Relaxed surfaces of MnZrO3 (R-3)

Miller indices refer to the conventional cell with roughly a = 5.5 Å, c = 14.5 Å. A slab's termination, or an adsorbate's site, needn't be the most stable one. Unless it was free, the lattice is the bulk crystal's, which may come from another functional.

A (0001) slab (6 Mn, 18 O and 6 Zr atoms), relaxed in r2SCAN:
30
Lattice="5.4265 0 0 -2.7132 4.6995 0 0 0 28.6085" pbc="T T F"
Mn 0 0 8.05
O 1.919 0.079 8.384
O 4.399 1.623 8.384
O 1.822 2.998 8.384
Zr 0 3.133 9.254
Zr 2.713 1.566 9.711
O 0.887 1.736 10.664
O -1.654 3.063 10.664
O 0.766 4.6 10.664
Mn 0 0 11.549
Mn 0 3.133 12.307
O 1.622 0.047 13.158
O 4.575 1.381 13.158
O 1.943 3.271 13.158
Zr 2.713 1.566 13.966
Zr 0 0 14.643
O 3.565 0.186 15.451
O 1.091 1.519 15.451
O 3.483 2.995 15.451
Mn 0 3.133 16.301
Mn 2.713 1.566 17.06
O -0.766 1.666 17.944
O 1.653 3.203 17.944
O -0.888 4.53 17.944
Zr 0 0 18.897
Zr 0 3.133 19.354
O 0.794 1.488 20.225
O -1.822 3.267 20.225
O 1.027 4.644 20.225
Mn 2.713 1.566 20.559

A (10-17) slab (12 Mn, 36 O and 12 Zr atoms), relaxed in r2SCAN:
60
Lattice="5.4265 0 0 -2.7132 11.9668 0 0 0 27.1064" pbc="T T F"
O -1.587 8.931 7.626
O 0.845 10.159 8.028
Mn -0.012 11.881 8.451
O -1.966 11.902 8.714
Zr -0.132 8.35 8.85
Zr 2.683 9.993 8.795
O -0.694 6.432 9.123
O 3.606 1.449 9.328
O 1.834 8.177 9.634
O 0.765 2.839 9.972
Mn -0.063 4.692 9.958
Mn 2.844 6.435 9.976
O -1.095 9.415 10.241
Zr -0.089 0.869 10.444
Zr 2.609 2.515 10.748
O 3.407 4.426 10.691
O 1.879 10.908 10.722
O 1.119 5.753 11.336
O 1.724 0.666 11.401
Mn -0.034 10.749 11.603
Mn 2.678 8.969 11.7
O 3.555 6.981 11.903
O 4.282 1.836 11.999
O 0.762 8.703 12.545
O 1.939 3.208 12.729
Zr 2.71 5.082 12.693
Zr 0.01 6.818 12.679
O -1.617 10.111 13.088
Mn -0.055 2.938 13.454
O -0.835 4.929 13.454
Mn 2.769 1.369 13.652
O 0.836 11.345 13.654
O 1.617 6.163 14.019
O 0.774 1.099 14.378
Zr -0.009 9.456 14.427
Zr 2.717 11.192 14.414
O -0.762 7.571 14.562
O 3.858 2.471 15.109
O 1.872 9.293 15.204
Mn 2.749 7.305 15.406
Mn 0.035 5.525 15.503
O 0.989 3.641 15.706
O -1.118 10.521 15.771
Zr 0.105 1.792 16.359
O 3.548 5.365 16.385
O 2.02 11.848 16.416
Zr 2.803 3.437 16.663
O 1.095 6.859 16.866
O 1.949 1.468 17.135
Mn 2.583 9.839 17.131
Mn 0.063 11.582 17.149
O -1.833 8.097 17.473
O 4.534 2.858 17.779
O 0.694 9.842 17.984
Zr 2.744 6.28 18.312
Zr 0.132 7.924 18.257
O 1.967 4.371 18.393
Mn 0.012 4.394 18.655
O -0.844 6.116 19.079
O 1.588 7.342 19.481

A (10-14) slab (8 Mn, 24 O and 8 Zr atoms), relaxed in r2SCAN:
40
Lattice="5.4265 0 0 0 7.8883 0 0 0 26.2801" pbc="T T F"
O 1.022 6.368 7.564
O 1.917 3.481 8.416
O 3.422 7.553 8.386
Zr 2.455 5.43 8.578
Mn 2.569 1.502 8.768
Zr 5.251 7.042 8.967
Mn 0.042 3.282 9.233
O 4.431 5.069 9.189
O 0.642 1.045 9.418
O 1.526 6.034 10.228
O 3.789 2.24 10.341
O 4.623 7.248 11.135
O 0.805 3.277 11.232
Zr 5.392 1.208 11.456
Mn 5.419 5.229 11.599
Mn 2.67 6.86 11.848
Zr 2.689 2.893 11.937
O 1.827 0.895 12.21
O 3.466 4.749 12.296
O 4.304 1.916 13.047
O 1.122 5.973 13.233
O 1.96 3.14 13.985
O 3.599 6.994 14.071
Zr 2.737 4.996 14.343
Mn 2.757 1.029 14.433
Mn 0.007 2.66 14.681
Zr 0.034 6.68 14.824
O 4.621 4.612 15.048
O 0.804 0.641 15.146
O 1.638 5.649 15.939
O 3.901 1.855 16.052
O 4.785 6.843 16.862
Mn 5.385 4.607 17.047
O 0.996 2.82 17.092
Zr 0.175 0.847 17.313
Mn 2.857 6.386 17.513
Zr 2.972 2.459 17.703
O 2.005 0.336 17.895
O 3.51 4.407 17.865
O 4.404 1.521 18.716
